Relaxed surfaces of GaAlS3 (C2/m)

Miller indices refer to the conventional cell with roughly a = 14.8 Å, b = 3.6 Å, c = 7.0 Å, beta = 103.8°. A slab's termination, or an adsorbate's site, needn't be the most stable one. Unless it was free, the lattice is the bulk crystal's, which may come from another functional.

A (20-1) slab (6 Al, 6 Ga and 18 S atoms), relaxed in r2SCAN+rVV10 with the first 10 atoms held:
30
Lattice="3.5822 0 0 1.7911 9.0384 0 0 0 29.3758" pbc="T T F"
Ga 1.791 0.963 12.601
S 3.582 2.102 13.286
S 3.582 7.861 13.279
S 1.791 5.043 13.461
Al 1.791 7.187 14.639
Al 3.582 3.97 14.737
S 3.582 6.115 15.915
S 3.582 0.017 16.09
S 1.791 3.297 16.097
Ga 1.791 1.156 16.775
S 3.582 6.404 6.909
S 3.582 0.228 7.57
S 1.792 3.159 7.731
Ga 1.791 5.404 7.875
Al 3.582 8.174 8.594
Al 3.583 2.119 8.932
S 1.791 6.893 9.82
S 1.791 0.972 10.28
S 3.584 3.931 10.517
Ga 1.793 5.069 11.177
Ga 3.58 6.089 18.199
S 1.789 7.227 18.859
S 1.791 1.148 19.096
S 3.582 4.265 19.556
Al 3.582 0.001 20.444
Al 1.791 2.984 20.782
Ga 3.582 5.754 21.501
S 3.581 7.999 21.645
S 3.582 1.892 21.806
S 1.791 4.753 22.467

A (100) slab (4 Al, 4 Ga and 12 S atoms), relaxed in r2SCAN+rVV10:
20
Lattice="3.5822 0 0 0 6.9011 0 0 0 26.595" pbc="T T F"
S 0 0.307 6.838
S 0 3.374 6.812
Al 1.791 1.867 7.319
Ga 0 5.297 8.116
S 1.791 5.065 9.487
S 1.791 1.565 9.593
Ga 0 1.917 10.885
Al 1.791 5.252 11.889
S 0 3.726 12.189
S 0 6.872 12.152
S 1.791 1.695 14.406
S 1.791 5.45 14.443
Al 0 0.169 14.706
Ga 1.791 3.504 15.71
S 0 3.856 17.002
S 0 0.355 17.108
Ga 1.791 0.124 18.478
Al 0 3.554 19.276
S 1.791 2.047 19.783
S 1.791 5.114 19.757

A (20-1) slab (8 Al, 8 Ga and 24 S atoms), relaxed in r2SCAN+rVV10 with the first 12 atoms held:
40
Lattice="3.5822 0 0 1.7911 9.0384 0 0 0 35.007" pbc="T T F"
Al 1.791 7.187 14.639
Al 3.582 3.97 14.737
S 3.582 6.115 15.915
S 3.582 0.017 16.09
S 1.791 3.297 16.097
Ga 1.791 1.156 16.775
Ga 3.582 6.012 18.232
S 3.582 3.872 18.91
S 1.791 7.151 18.917
S 1.791 1.054 19.092
Al 1.791 3.198 20.27
Al 1.791 9.019 20.368
S 3.582 6.445 6.863
S 3.583 0.27 7.524
S 1.792 3.211 7.693
Ga 1.791 5.453 7.841
Al 3.582 8.209 8.54
Al 3.583 2.173 8.882
S 1.791 6.906 9.782
S 1.791 1.005 10.21
S 3.584 3.915 10.554
Ga 1.792 5.091 11.169
Ga 1.791 0.975 12.505
S 3.582 7.849 13.202
S 3.582 2.043 13.338
S 1.791 5.06 13.461
S 3.582 2.108 21.546
S 1.791 5.125 21.669
S 3.582 8.358 21.805
Ga 3.583 6.193 22.502
Ga 3.581 2.077 23.838
S 1.79 3.253 24.453
S 3.583 6.163 24.797
S 3.582 0.262 25.225
Al 1.791 4.995 26.125
Al 3.582 7.997 26.467
Ga 3.582 1.716 27.166
S 3.582 3.957 27.314
S 1.791 6.898 27.483
S 1.791 0.723 28.144
